Relaxed structures from a DFT study of these cases:
- bis(cyclopentadienyl)dimethylhafnium adsorbed on a full inhibitor layer of acetylacetone (enol) (bound by Hacac + OH* → C5H7O2* + H2O; 3.3 per nm²) on amorphous HfO2 with 6.7 OH per nm²
- the reaction [C5H7O2]* + HfCp2Me2 → Me* + [C5H7O2]Hf(C5H5)2Me* (HfCp2Me2 = bis(cyclopentadienyl)dimethylhafnium) at a full inhibitor layer of acetylacetone (enol) (bound by Hacac + OH* → C5H7O2* + H2O; 3.3 per nm²) on amorphous HfO2 with 6.7 OH per nm²
- the reaction O-H* + HfCp2Me2 → O-Hf(C5H5)2Me* + CH4 (HfCp2Me2 = bis(cyclopentadienyl)dimethylhafnium) at a full inhibitor layer of acetylacetone (enol) (bound by Hacac + OH* → C5H7O2* + H2O; 3.3 per nm²) on amorphous HfO2 with 6.7 OH per nm²
- the reaction O-H* + HfCp2Me2 → O-Hf(C5H5)Me2* + CpH (HfCp2Me2 = bis(cyclopentadienyl)dimethylhafnium) at a full inhibitor layer of acetylacetone (enol) (bound by Hacac + OH* → C5H7O2* + H2O; 3.3 per nm²) on amorphous HfO2 with 6.7 OH per nm²
- bis(cyclopentadienyl)dimethylhafnium adsorbed on a full inhibitor layer of acetylacetone (enol) (bound by Hacac + OH* → C5H7O2* + H2O; 3.3 per nm²), less one molecule per cell, on amorphous HfO2 with 6.7 OH per nm²
- the reaction [C5H7O2]* + HfCp2Me2 → Me* + [C5H7O2]Hf(C5H5)2Me* (HfCp2Me2 = bis(cyclopentadienyl)dimethylhafnium) at a full inhibitor layer of acetylacetone (enol) (bound by Hacac + OH* → C5H7O2* + H2O; 3.3 per nm²), less one molecule per cell, on amorphous HfO2 with 6.7 OH per nm²
- the reaction O-H* + HfCp2Me2 → O-Hf(C5H5)2Me* + CH4 (HfCp2Me2 = bis(cyclopentadienyl)dimethylhafnium) at a full inhibitor layer of acetylacetone (enol) (bound by Hacac + OH* → C5H7O2* + H2O; 3.3 per nm²), less one molecule per cell, on amorphous HfO2 with 6.7 OH per nm²
- the reaction O-H* + HfCp2Me2 → O-Hf(C5H5)Me2* + CpH (HfCp2Me2 = bis(cyclopentadienyl)dimethylhafnium) at a full inhibitor layer of acetylacetone (enol) (bound by Hacac + OH* → C5H7O2* + H2O; 3.3 per nm²), less one molecule per cell, on amorphous HfO2 with 6.7 OH per nm²

They can include metastable forms and reference structures, such as a clean host or a free molecule. Learned potentials proposed many of the starting structures, and made any amorphous part.

A slab (C27H48Hf29O66), relaxed in r2SCAN+rVV10 with the first 49 atoms held:
170
Lattice="11.0452 0 0 -0.3012 10.8186 0 0 0 32.5" pbc="T T F"
H 3.936 6.808 6
O 4.147 7.473 6.655
H 0.503 1.544 7.021
H 2.618 3.776 7.005
O 1.034 0.885 7.479
O 1.971 3.436 7.627
H 6.892 8.544 7.691
O 1.544 9.102 7.869
O 9.528 8.735 8.066
Hf 3.057 7.979 8.209
H 4.377 10.627 8.22
O 2.018 6.307 8.3
O 4.565 9.685 8.312
O 6.901 8.257 8.61
Hf -0.088 9.996 8.559
O 10.165 4.413 8.75
Hf 2.333 1.742 8.914
O 4.261 1.958 8.916
Hf 1.026 4.792 8.981
H 6.879 6.044 8.958
O 9.872 0.572 9.287
O 6.962 5.309 9.578
O 7.571 2.533 9.751
Hf 8.725 8.243 9.782
O 1.72 0.124 9.932
Hf 5.617 9.168 10.042
O 1.548 3.061 10.13
Hf 8.717 4.309 10.109
O 3.958 7.954 10.117
Hf 5.618 2.347 10.356
O 9.403 6.454 10.389
O 10.53 9.066 10.431
O 5.564 0.263 10.567
Hf 8.797 1.012 10.78
O 7.66 9.826 10.836
O 0.983 5.385 10.872
O 5.046 4.194 10.951
O 6.887 7.56 10.973
O 9.74 2.813 11.216
Hf 6.206 5.764 11.69
O 1.466 8.172 11.661
Hf 0.733 10.249 11.7
Hf -0.152 6.857 11.828
Hf 0.517 3.438 11.92
O 7.726 4.499 11.956
O 4.279 2.079 12.061
O 6.846 1.814 12.203
Hf 3.387 7.977 12.179
O 5.192 9.052 12.168
O 9.975 0.179 12.26
O 1.013 1.496 12.358
O 4.185 6.155 12.378
O 10.285 5.044 12.596
O 2.796 10.201 12.605
Hf 5.133 0.316 12.682
Hf 7.367 8.685 12.745
Hf 4.056 3.938 12.821
O 9.419 8.115 12.772
O 2.066 4.099 13.154
O 6.811 6.869 13.477
O 6.667 10.459 13.49
Hf 7.423 3.199 13.587
O 5.798 4.374 13.598
O 0.442 9.924 13.721
O 0.397 6.86 13.907
Hf 10.761 1.084 13.983
O -0.039 3.157 14.18
O 8.846 1.783 14.275
O 3 8.11 14.263
O 3.847 2.77 14.61
Hf 10.254 5.14 14.579
O 4.411 0.169 14.662
Hf 10.124 8.623 14.706
Hf 2.236 10.114 14.737
O 8.284 4.769 14.77
O 7.943 8.751 14.812
O 6.524 1.928 15.05
H 5.057 6.271 15.036
Hf 7.869 0.189 15.121
O 1.529 1.224 15.096
Hf 1.922 3.323 15.06
O 3.223 5.256 15.303
Hf 7.501 6.682 15.426
Hf 1.86 6.84 15.373
O 9.598 10.541 15.396
O 9.555 6.866 15.614
O 0.783 4.977 15.836
O 0.965 8.65 15.836
O 5.481 6.341 15.91
Hf 4.829 1.675 16.041
O 6.212 10.814 16.64
H 6.48 3.918 16.784
O 3.172 0.072 16.874
O 3.047 3.107 16.919
O 5.549 3.658 16.87
H 6.063 9.923 16.98
Hf 4.14 5.117 17.069
H 0.5 0.177 17.204
O 7.716 5.363 17.229
O 7.407 8.025 17.197
O 2.725 6.777 17.293
H 2.685 2.928 17.797
H 0.759 9.479 17.813
C 2.481 0.245 17.954
C 0.782 10.551 18.017
H 2.569 7.332 18.059
H 9.091 9.893 18.123
O 5.08 1.507 18.244
C 8.144 8.005 18.23
C 8.308 5.564 18.33
H 9.414 3.77 18.58
O 5.137 6.322 18.597
C 8.644 6.836 18.812
C 8.459 9.346 18.831
H 7.545 9.934 18.945
O 3.219 4.496 18.969
H 0.327 10.783 18.978
C 2.98 0.889 19.088
C 8.648 4.334 19.122
C 4.289 1.39 19.21
H 7.765 3.694 19.186
H 5.232 8.861 19.4
C 4.693 6.83 19.672
H 9.23 6.912 19.719
H 8.981 9.274 19.785
H 2.329 0.942 19.949
H 9.017 4.563 20.121
C 2.988 5.115 20.058
H 0.144 8.425 20.069
H 6.445 7.894 20.219
C 5.372 8.077 20.151
C 3.628 6.3 20.418
H 5.077 2.87 20.513
H 0.992 4.532 20.46
C 4.804 1.813 20.558
H 10.689 0.629 20.788
H 5.715 1.253 20.78
C 1.966 4.487 20.955
H 2.201 3.428 21.083
C 0.576 8.308 21.053
H 4.99 8.42 21.111
H 2.145 9.883 21.084
H 3.341 6.788 21.339
H 4.079 1.655 21.356
C 1.634 9.081 21.593
H 8.272 7.968 21.694
H 7.928 10.63 21.682
C 0.016 0.679 21.817
H 1.054 1.024 21.767
H 1.899 4.979 21.922
H 10.47 6.607 21.911
C 0.203 7.347 22.018
H 10.482 1.461 22.321
C 8.379 8.628 22.542
C 8.18 10.026 22.54
C 1.904 8.606 22.893
Hf 10.631 9.593 22.995
C 1.009 7.54 23.164
H 2.647 8.992 23.571
C 8.417 10.501 23.849
C 8.735 8.239 23.86
H 0.954 6.977 24.084
H 8.689 0.715 24.162
H 8.947 7.233 24.189
H 1.799 0.087 24.582
C 8.75 9.399 24.666
C 0.535 10.449 24.837
H 0.21 0.409 25.283
H 0.737 9.711 25.622
H 9.003 9.441 25.713

A slab (C27H48Hf29O66), relaxed in r2SCAN+rVV10 with the first 49 atoms held:
170
Lattice="11.0452 0 0 -0.3012 10.8186 0 0 0 32.5" pbc="T T F"
H 3.936 6.808 6
O 4.147 7.473 6.655
H 0.503 1.544 7.021
H 2.618 3.776 7.005
O 1.034 0.885 7.479
O 1.971 3.436 7.627
H 6.892 8.544 7.691
O 1.544 9.102 7.869
O 9.528 8.735 8.066
Hf 3.057 7.979 8.209
H 4.377 10.627 8.22
O 2.018 6.307 8.3
O 4.565 9.685 8.312
O 6.901 8.257 8.61
Hf -0.088 9.996 8.559
O 10.165 4.413 8.75
Hf 2.333 1.742 8.914
O 4.261 1.958 8.916
Hf 1.026 4.792 8.981
H 6.879 6.044 8.958
O 9.872 0.572 9.287
O 6.962 5.309 9.578
O 7.571 2.533 9.751
Hf 8.725 8.243 9.782
O 1.72 0.124 9.932
Hf 5.617 9.168 10.042
O 1.548 3.061 10.13
Hf 8.717 4.309 10.109
O 3.958 7.954 10.117
Hf 5.618 2.347 10.356
O 9.403 6.454 10.389
O 10.53 9.066 10.431
O 5.564 0.263 10.567
Hf 8.797 1.012 10.78
O 7.66 9.826 10.836
O 0.983 5.385 10.872
O 5.046 4.194 10.951
O 6.887 7.56 10.973
O 9.74 2.813 11.216
Hf 6.206 5.764 11.69
O 1.466 8.172 11.661
Hf 0.733 10.249 11.7
Hf -0.152 6.857 11.828
Hf 0.517 3.438 11.92
O 7.726 4.499 11.956
O 4.279 2.079 12.061
O 6.846 1.814 12.203
Hf 3.387 7.977 12.179
O 5.192 9.052 12.168
O 9.975 0.179 12.261
O 1.013 1.496 12.36
O 4.185 6.155 12.38
O 10.287 5.044 12.598
O 2.796 10.202 12.607
Hf 5.129 0.314 12.682
Hf 7.368 8.686 12.744
Hf 4.056 3.937 12.82
O 9.419 8.114 12.771
O 2.066 4.099 13.156
O 6.81 6.87 13.474
O 6.665 10.458 13.49
Hf 7.424 3.198 13.586
O 5.798 4.374 13.598
O 0.442 9.924 13.722
O 0.396 6.863 13.91
Hf 10.763 1.084 13.985
O -0.037 3.157 14.185
O 8.848 1.783 14.275
O 3 8.111 14.264
O 3.847 2.771 14.613
Hf 10.256 5.141 14.581
O 4.41 0.168 14.666
Hf 10.124 8.622 14.706
Hf 2.233 10.117 14.742
O 8.287 4.767 14.768
O 7.945 8.751 14.811
H 5.055 6.267 15.034
Hf 7.871 0.188 15.118
O 1.531 1.223 15.101
O 6.526 1.928 15.051
Hf 1.923 3.326 15.063
O 3.22 5.255 15.305
Hf 7.499 6.676 15.42
Hf 1.861 6.845 15.376
O 9.6 10.541 15.398
O 9.553 6.865 15.613
O 0.783 4.98 15.841
O 0.965 8.654 15.842
O 5.48 6.338 15.907
Hf 4.832 1.676 16.04
O 6.221 10.807 16.641
H 6.478 3.922 16.784
O 3.171 0.072 16.889
O 3.048 3.109 16.926
O 5.548 3.661 16.868
H 6.069 9.914 16.974
Hf 4.139 5.117 17.071
H 0.507 0.149 17.243
O 7.713 5.349 17.223
O 7.401 8.001 17.188
O 2.745 6.796 17.286
H 2.683 2.929 17.802
H 0.778 9.466 17.881
C 2.496 0.245 17.977
H 2.598 7.361 18.047
H 9.051 9.895 17.97
C 0.798 10.543 18.06
O 5.097 1.509 18.236
C 8.17 7.988 18.199
C 8.295 5.549 18.328
H 9.349 3.728 18.611
O 5.163 6.301 18.598
C 8.656 6.822 18.795
C 8.528 9.337 18.753
O 3.192 4.528 18.97
H 7.624 9.902 18.991
H 0.346 10.789 19.021
C 3.005 0.895 19.103
C 8.598 4.323 19.139
C 4.314 1.401 19.209
H 7.694 3.711 19.204
H 5.386 8.822 19.374
H 9.17 9.276 19.629
C 4.724 6.83 19.664
H 9.25 6.896 19.697
H 2.37 0.952 19.975
C 2.961 5.173 20.045
H 8.964 4.557 20.138
C 5.444 8.053 20.15
H 6.502 7.816 20.278
H 0.949 4.621 20.404
C 3.631 6.343 20.399
H -0.044 8.326 20.365
C 4.839 1.84 20.548
H 5.126 2.892 20.482
H 5.743 1.271 20.779
C 1.905 4.597 20.937
H 2.116 9.801 20.917
H 9.001 0.261 21.119
H 2.126 3.546 21.135
H 5.031 8.439 21.081
H 0.583 1.239 21.335
H 4.113 1.709 21.349
H 3.348 6.849 21.311
C 0.5 8.321 21.298
H 8.458 8.448 21.6
C 1.65 9.093 21.584
H 1.809 5.142 21.873
C 8.664 10.61 22.091
C 8.543 9.226 22.343
C 0.888 1.008 22.363
H 1.982 1.049 22.397
C 0.228 7.508 22.428
H 10.461 6.802 22.52
C 2.075 8.773 22.89
H 0.509 1.824 22.988
Hf -0.201 9.871 23.131
C 9.048 0.456 23.338
C 1.2 7.79 23.411
H 2.905 9.222 23.414
H 9.163 1.519 23.477
C 8.573 9.033 23.745
H 8.508 8.085 24.258
H 1.252 7.358 24.399
C 8.683 10.304 24.358
C 0.464 10.164 25.252
H 1.555 10.164 25.34
H 8.734 10.492 25.418
H 0.402 0.31 25.623
H 0.089 9.401 25.943

A slab (C27H48Hf29O66), relaxed in r2SCAN+rVV10 with the first 49 atoms held:
170
Lattice="11.0452 0 0 -0.3012 10.8186 0 0 0 32.5" pbc="T T F"
H 3.936 6.808 6
O 4.147 7.473 6.655
H 0.503 1.544 7.021
H 2.618 3.776 7.005
O 1.034 0.885 7.479
O 1.971 3.436 7.627
H 6.892 8.544 7.691
O 1.544 9.102 7.869
O 9.528 8.735 8.066
Hf 3.057 7.979 8.209
H 4.377 10.627 8.22
O 2.018 6.307 8.3
O 4.565 9.685 8.312
O 6.901 8.257 8.61
Hf -0.088 9.996 8.559
O 10.165 4.413 8.75
Hf 2.333 1.742 8.914
O 4.261 1.958 8.916
Hf 1.026 4.792 8.981
H 6.879 6.044 8.958
O 9.872 0.572 9.287
O 6.962 5.309 9.578
O 7.571 2.533 9.751
Hf 8.725 8.243 9.782
O 1.72 0.124 9.932
Hf 5.617 9.168 10.042
O 1.548 3.061 10.13
Hf 8.717 4.309 10.109
O 3.958 7.954 10.117
Hf 5.618 2.347 10.356
O 9.403 6.454 10.389
O 10.53 9.066 10.431
O 5.564 0.263 10.567
Hf 8.797 1.012 10.78
O 7.66 9.826 10.836
O 0.983 5.385 10.872
O 5.046 4.194 10.951
O 6.887 7.56 10.973
O 9.74 2.813 11.216
Hf 6.206 5.764 11.69
O 1.466 8.172 11.661
Hf 0.733 10.249 11.7
Hf -0.152 6.857 11.828
Hf 0.517 3.438 11.92
O 7.726 4.499 11.956
O 4.279 2.079 12.061
O 6.846 1.814 12.203
Hf 3.387 7.977 12.179
O 5.192 9.052 12.168
O 9.978 0.179 12.258
O 1.014 1.498 12.36
O 4.185 6.155 12.381
O 10.289 5.045 12.598
O 2.796 10.203 12.606
Hf 5.134 0.315 12.681
Hf 7.367 8.682 12.748
Hf 4.056 3.936 12.822
O 9.417 8.115 12.774
O 2.067 4.099 13.159
O 6.807 6.867 13.476
O 6.669 10.458 13.491
Hf 7.425 3.197 13.588
O 5.798 4.37 13.601
O 0.441 9.924 13.722
O 0.396 6.865 13.909
Hf 10.763 1.084 13.983
O -0.037 3.158 14.188
O 8.848 1.78 14.273
O 3.001 8.115 14.261
O 3.846 2.772 14.62
Hf 10.26 5.142 14.581
O 4.413 0.172 14.659
Hf 10.122 8.621 14.71
Hf 2.236 10.12 14.734
O 8.293 4.766 14.756
O 7.94 8.746 14.82
Hf 7.871 0.186 15.122
O 1.53 1.225 15.097
O 6.532 1.93 15.06
Hf 1.923 3.328 15.066
H 5.048 6.28 15.051
O 3.219 5.254 15.31
Hf 7.499 6.663 15.422
Hf 1.863 6.852 15.374
O 9.599 10.54 15.397
O 9.553 6.862 15.613
O 0.787 4.985 15.845
O 0.963 8.657 15.842
O 5.48 6.338 15.922
Hf 4.835 1.675 16.044
O 6.21 10.799 16.638
H 6.465 3.926 16.801
O 3.184 0.077 16.874
O 3.043 3.109 16.94
O 5.533 3.66 16.879
H 6.038 9.904 16.954
H 0.543 0.224 17.144
Hf 4.125 5.117 17.077
O 7.711 5.305 17.199
O 7.412 7.965 17.207
O 2.785 6.845 17.26
H 2.663 2.931 17.811
H 0.714 9.537 17.86
C 2.502 0.249 17.96
H 2.63 7.401 18.026
C 0.78 10.619 17.998
O 5.099 1.499 18.239
C 8.156 7.919 18.234
H 9.182 9.763 18.201
C 8.305 5.48 18.303
H 9.374 3.661 18.534
O 5.166 6.255 18.639
C 8.659 6.742 18.797
H 0.61 0.11 18.93
C 8.479 9.242 18.862
H 7.588 9.87 18.923
O 3.071 4.612 18.952
C 3.026 0.838 19.111
H 7.726 3.613 19.143
C 8.622 4.237 19.083
C 4.338 1.341 19.222
H 5.525 8.782 19.435
C 4.704 6.843 19.662
H 9.248 6.805 19.704
H 8.931 9.131 19.846
H 2.395 0.858 19.99
C 2.791 5.34 19.96
H 8.993 4.449 20.085
H 0.771 4.724 20.143
H 9.836 0.538 20.215
C 5.5 7.996 20.196
H 0.077 9.155 20.234
C 3.509 6.483 20.31
H 6.532 7.675 20.352
C 4.878 1.75 20.563
H 4.939 2.843 20.588
H 5.897 1.371 20.672
C 1.632 4.89 20.796
H 5.083 8.398 21.119
H 3.196 7.045 21.179
C 9.621 0.755 21.25
H 1.881 3.93 21.259
C 0.333 8.947 21.261
H 4.26 1.412 21.394
H 2.38 9.797 21.432
H 10.758 2.633 21.607
H 1.376 5.609 21.574
H 7.948 9.915 21.844
C 1.558 9.266 21.889
C 10.087 1.873 21.977
H 9.572 7.883 22.035
H 2.054 1.623 22.103
C 8.479 10.817 22.108
C 10.566 8.271 22.208
Hf -0.253 10.621 23.031
C 1.757 1.251 23.09
C 1.503 8.793 23.218
C 9.55 1.803 23.28
C 8.737 0.651 23.36
C 0.251 8.17 23.414
H 2.651 0.812 23.546
H 1.478 2.131 23.681
H 2.268 8.922 23.969
H 9.754 2.489 24.088
H 8.201 0.315 24.234
H -0.097 7.726 24.333
C 10.568 10.43 25.251
H 9.777 9.739 25.563
H 10.637 0.58 25.705
H 0.453 10.064 25.7

A slab (C15H32Hf28O66), relaxed in r2SCAN+rVV10 with the first 49 atoms held:
141
Lattice="11.0452 0 0 -0.3012 10.8186 0 0 0 30" pbc="T T F"
H 3.936 6.808 6
O 4.147 7.473 6.655
H 0.503 1.544 7.021
H 2.618 3.776 7.005
O 1.034 0.885 7.479
O 1.971 3.436 7.627
H 6.892 8.544 7.691
O 1.544 9.102 7.87
O 9.528 8.735 8.066
Hf 3.057 7.979 8.209
H 4.377 10.627 8.22
O 2.018 6.307 8.3
O 4.565 9.685 8.312
O 6.901 8.257 8.61
Hf -0.088 9.996 8.559
O 10.165 4.413 8.75
Hf 2.333 1.742 8.914
O 4.261 1.958 8.916
Hf 1.026 4.792 8.981
H 6.879 6.044 8.958
O 9.872 0.572 9.287
O 6.962 5.309 9.578
O 7.571 2.533 9.751
Hf 8.725 8.243 9.782
O 1.72 0.124 9.932
Hf 5.617 9.168 10.042
O 1.548 3.061 10.13
Hf 8.717 4.309 10.109
O 3.958 7.954 10.117
Hf 5.618 2.347 10.356
O 9.403 6.454 10.389
O 10.53 9.066 10.431
O 5.564 0.263 10.567
Hf 8.797 1.012 10.78
O 7.66 9.826 10.836
O 0.983 5.385 10.872
O 5.046 4.194 10.951
O 6.887 7.56 10.973
O 9.74 2.813 11.216
Hf 6.206 5.764 11.69
O 1.466 8.172 11.661
Hf 0.733 10.249 11.7
Hf -0.152 6.857 11.828
Hf 0.517 3.438 11.92
O 7.726 4.499 11.956
O 4.279 2.079 12.061
O 6.846 1.814 12.203
Hf 3.387 7.977 12.179
O 5.192 9.052 12.168
O 9.986 0.178 12.25
O 1.022 1.489 12.353
O 4.177 6.156 12.361
O 2.804 10.214 12.609
Hf 5.123 0.315 12.679
O 10.314 5.046 12.662
Hf 7.368 8.699 12.739
Hf 4.064 3.952 12.812
O 9.4 8.128 12.799
O 2.086 4.1 13.153
O 6.763 6.894 13.42
O 6.678 10.456 13.513
Hf 7.431 3.195 13.565
O 5.807 4.38 13.586
O 0.453 9.926 13.723
O 0.409 6.879 13.913
Hf 10.776 1.08 13.983
O 8.858 1.784 14.238
O 0.014 3.133 14.163
O 3.055 8.137 14.258
O 3.876 2.783 14.601
O 4.429 0.2 14.668
O 8.23 4.827 14.66
Hf 10.263 5.059 14.695
Hf 10.151 8.607 14.722
Hf 2.249 10.132 14.738
O 7.906 8.697 14.914
Hf 7.873 0.217 15.134
O 1.557 1.217 15.109
O 6.571 1.959 15.092
Hf 1.961 3.318 15.054
H 5.033 6.628 15.098
O 3.343 5.322 15.274
Hf 7.531 6.628 15.289
Hf 1.899 6.847 15.333
O 9.588 10.531 15.377
O 9.576 6.85 15.605
O 0.924 5.004 15.793
O 0.994 8.659 15.825
O 5.53 6.564 15.933
Hf 4.849 1.718 16.042
O 9.695 3.836 16.579
O 6.187 10.791 16.641
H 6.58 3.916 16.684
O 5.636 3.77 16.818
H 5.839 9.913 16.824
O 3.22 0.091 16.894
O 3.132 3.163 16.912
Hf 4.234 5.23 17.033
H 0.574 0.03 17.303
O 7.742 5.975 17.294
O 2.749 6.815 17.259
H 2.807 3.005 17.808
C 9.841 3.916 17.821
H 0.928 9.368 17.909
C 2.569 0.207 18.004
H 2.561 7.36 18.023
H 0.536 2.719 18.134
C 0.898 10.441 18.103
O 5.112 1.603 18.216
H 10.071 1.829 18.151
C 8.589 6.044 18.248
H 9.146 8.064 18.364
C 10.543 2.756 18.483
C 9.451 5.016 18.619
O 5.149 6.576 18.572
O 3.364 4.604 18.962
C 8.616 7.342 18.997
C 3.085 0.85 19.133
H 7.601 7.712 19.131
H 0.45 10.651 19.073
C 4.368 1.422 19.211
H 5.515 9.005 19.277
H 10.532 2.803 19.572
H 9.891 5.085 19.607
C 4.634 7.084 19.607
H 2.485 0.823 20.032
C 3.029 5.271 19.996
H 9.139 7.276 19.95
C 5.227 8.37 20.116
H 1.058 4.576 20.304
C 3.558 6.518 20.318
C 4.919 1.857 20.54
H 5.159 2.921 20.485
H 5.856 1.327 20.721
H 6.132 8.153 20.691
H 4.533 8.906 20.762
C 1.993 4.631 20.869
H 2.29 3.604 21.088
H 3.201 7.022 21.206
H 4.231 1.673 21.364
H 1.822 5.178 21.794

A slab (C27H48Hf29O66), relaxed in r2SCAN+rVV10 with the first 49 atoms held:
170
Lattice="11.0452 0 0 -0.3012 10.8186 0 0 0 32.5" pbc="T T F"
H 3.936 6.808 6
O 4.147 7.473 6.655
H 0.503 1.544 7.021
H 2.618 3.776 7.005
O 1.034 0.885 7.479
O 1.971 3.436 7.627
H 6.892 8.544 7.691
O 1.544 9.102 7.869
O 9.528 8.735 8.066
Hf 3.057 7.979 8.209
H 4.377 10.627 8.22
O 2.018 6.307 8.3
O 4.565 9.685 8.312
O 6.901 8.257 8.61
Hf -0.088 9.996 8.559
O 10.165 4.413 8.75
Hf 2.333 1.742 8.914
O 4.261 1.958 8.916
Hf 1.026 4.792 8.981
H 6.879 6.044 8.958
O 9.872 0.572 9.287
O 6.962 5.309 9.578
O 7.571 2.533 9.751
Hf 8.725 8.243 9.782
O 1.72 0.124 9.932
Hf 5.617 9.168 10.042
O 1.548 3.061 10.13
Hf 8.717 4.309 10.109
O 3.958 7.954 10.117
Hf 5.618 2.347 10.356
O 9.403 6.454 10.389
O 10.53 9.066 10.431
O 5.564 0.263 10.567
Hf 8.797 1.012 10.78
O 7.66 9.826 10.836
O 0.983 5.385 10.872
O 5.046 4.194 10.951
O 6.887 7.56 10.973
O 9.74 2.813 11.216
Hf 6.206 5.764 11.69
O 1.466 8.172 11.661
Hf 0.733 10.249 11.7
Hf -0.152 6.857 11.828
Hf 0.517 3.438 11.92
O 7.726 4.499 11.956
O 4.279 2.079 12.061
O 6.846 1.814 12.203
Hf 3.387 7.977 12.179
O 5.192 9.052 12.168
O 9.986 0.189 12.266
O 1.033 1.494 12.382
O 4.172 6.148 12.362
O 10.291 5.017 12.641
O 2.831 10.216 12.633
Hf 5.112 0.295 12.716
O 9.384 8.127 12.749
Hf 4.036 3.972 12.77
Hf 7.344 8.744 12.761
O 2.054 4.123 13.132
O 6.736 6.917 13.413
Hf 7.412 3.161 13.58
O 5.782 4.339 13.587
O 0.476 9.927 13.721
O 6.6 10.435 13.653
O 0.421 6.85 13.838
Hf 10.793 1.064 14.008
O -0.001 3.118 14.208
O 3.043 8.141 14.235
O 8.861 1.768 14.321
O 3.808 2.796 14.536
O 8.207 4.783 14.672
Hf 10.237 5.055 14.661
Hf 10.145 8.592 14.666
O 4.381 0.19 14.794
Hf 2.224 10.084 14.808
O 7.953 8.7 14.896
Hf 1.919 3.363 15.034
H 5.141 6.057 15.024
O 6.522 1.88 15.121
O 1.601 1.197 15.186
O 3.309 5.234 15.228
Hf 7.534 6.619 15.249
Hf 7.949 0.217 15.296
Hf 1.914 6.814 15.257
O 9.646 10.513 15.363
O 9.574 6.818 15.491
O 0.902 5.046 15.754
O 0.878 8.539 15.789
O 5.602 6.199 15.875
H 4.922 8.617 15.889
Hf 4.752 1.861 15.951
H 6.481 8.755 16.74
H 6.475 3.845 16.786
O 9.633 4.196 16.782
C 5.408 8.893 16.821
O 3.02 3.311 16.925
O 5.533 3.651 16.861
O 2.69 9.917 17.005
Hf 4.166 5.202 17.07
O 3.023 7.006 17.052
H 5.203 9.926 17.064
H 3.236 7.927 17.238
O 7.61 0.298 17.285
O 7.795 6.441 17.33
H 9.846 2.124 17.585
H 5.069 8.251 17.63
H 2.58 3.062 17.742
H 10.026 8.424 17.672
C 10.171 4.664 17.822
O 4.363 1.253 17.926
H 0.628 3.137 17.853
H 8.312 8.821 17.88
H 10.299 10.434 17.852
C 8.833 6.742 17.999
H 1.019 8.125 18.021
H 1.186 4.803 18.149
C 2.145 9.957 18.15
C 9.119 8.182 18.231
C 0.403 4.08 18.343
C 9.98 1.611 18.525
C 9.768 5.835 18.485
O 5.604 5.741 18.644
C 10.349 0.265 18.675
H 7.519 3.269 18.813
C 1.521 8.737 18.763
C 3.477 1.247 18.853
O 3.082 5.125 18.924
C 2.513 0.269 18.979
H 5.981 2.457 19.033
H 4.69 10.104 19.131
Hf 7.929 0.494 19.213
H 10.47 6.229 19.212
H 2.326 8.14 19.204
H 6.631 8.29 19.213
H 9.331 8.382 19.279
C 6.994 2.522 19.417
H 0.366 3.919 19.418
H 0.852 9.025 19.57
C 9.716 2.14 19.812
H 4.335 2.988 19.827
H 1.896 0.286 19.866
C 3.49 2.313 19.919
H 2.565 2.892 19.853
C 5.598 5.876 19.897
C 6.521 9.121 19.891
C 5.484 10.075 19.854
H 9.392 3.143 20.033
H 7.735 5.685 19.975
C 3.198 5.616 20.103
C 9.988 10.768 20.053
H 6.957 2.894 20.445
H 1.166 6.186 20.393
H 10.212 9.819 20.511
C 6.897 5.863 20.644
C 4.409 6.008 20.64
C 9.919 1.117 20.756
C 6.004 0.176 20.903
H 3.487 1.852 20.907
C 1.958 5.677 20.944
C 7.371 9.442 20.975
H 5.408 1.041 21.132
H 1.598 4.668 21.161
H 7.026 6.808 21.175
H 8.245 8.891 21.284
H 6.864 5.073 21.398
C 6.861 10.599 21.601
H 4.464 6.294 21.681
H 9.774 1.198 21.822
H 2.14 6.196 21.883
H 7.592 0.287 22.451
